Relaxed crystal structures

Zn2O(TeO3) (P213), relaxed in HSE06:
{"group": "P2_13", "cell": {"a": 9.174}, "sites": [["Zn", "4a", 0.8839, 0.8839, 0.8839], ["Zn", "12b", 0.1505, 0.1007, 0.8702], ["Te", "4a", 0.4716, 0.4716, 0.4716], ["Te", "4a", 0.2304, 0.2304, 0.2304], ["O", "4a", 0.0195, 0.0195, 0.0195], ["O", "4a", 0.7572, 0.7572, 0.7572], ["O", "12b", 0.2684, 0.4831, 0.4862], ["O", "12b", 0.2895, 0.1946, 0.0392]]}

PbZnO2 (Pbca), relaxed in HSE06:
{"group": "Pbca", "cell": {"a": 5.555, "b": 11.266, "c": 16.01}, "sites": [["Pb", "8c", 0.7703, -0.0162, 0.0695], ["Pb", "8c", 0.685, 0.2401, 0.1799], ["Zn", "8c", 0.2709, -0.0082, 0.1913], ["Zn", "8c", 0.2356, 0.2609, 0.0624], ["O", "8c", 0.5879, 0.3038, 0.0388], ["O", "8c", 0.0724, 0.4038, 0.101], ["O", "8c", 0.4269, 0.9368, 0.2988], ["O", "8c", 0.3108, 0.1632, 0.1642]]}

Rb2Zn5O6 (P-4m2), relaxed in HSE06:
{"group": "P-4m2", "cell": {"a": 5.765, "c": 5.769}, "sites": [["Rb", "2g", 0, 0.5, 0.787], ["Zn", "1d", 0, 0, 0.5], ["Zn", "4k", 0.2435, 0.5, 0.2672], ["O", "4j", 0.2666, 0, 0.7116], ["O", "1b", 0.5, 0.5, 0], ["O", "1c", 0.5, 0.5, 0.5]]}

Bi2Zn3O6 (I-43m), relaxed in HSE06:
{"group": "I-43m", "cell": {"a": 9.233}, "sites": [["Bi", "8c", 0.168, 0.168, 0.168], ["Zn", "12d", 0.25, 0.5, 0], ["O", "24g", 0.1547, 0.1547, 0.3905]]}

PbZnO2 (Pnma), relaxed in HSE06:
{"group": "Pnma", "cell": {"a": 6.338, "b": 3.438, "c": 12.467}, "sites": [["Pb", "4c", 0.2492, 0.25, 0.071], ["Zn", "4c", 0.6073, 0.75, 0.182], ["O", "4c", 0.5955, 0.25, 0.0975], ["O", "4c", 0.2842, 0.75, 0.1934]]}

PbZnO2 (Cmcm), relaxed in HSE06:
{"group": "Cmcm", "cell": {"a": 3.548, "b": 16.788, "c": 4.502}, "sites": [["Pb", "4c", 0, 0.1507, 0.25], ["Zn", "4c", 0, 0.4466, 0.25], ["O", "4c", 0, 0.5664, 0.25], ["O", "4c", 0, 0.8965, 0.25]]}

PbZnO2 (Ima2), relaxed in HSE06:
{"group": "Ima2", "cell": {"a": 5.806, "b": 8.095, "c": 5.332}, "sites": [["Pb", "4b", 0.25, 0.109, 0], ["Zn", "4b", 0.25, 0.6369, 0.047], ["O", "4a", 0, 0, 0.7146], ["O", "4b", 0.25, 0.6364, 0.684]]}
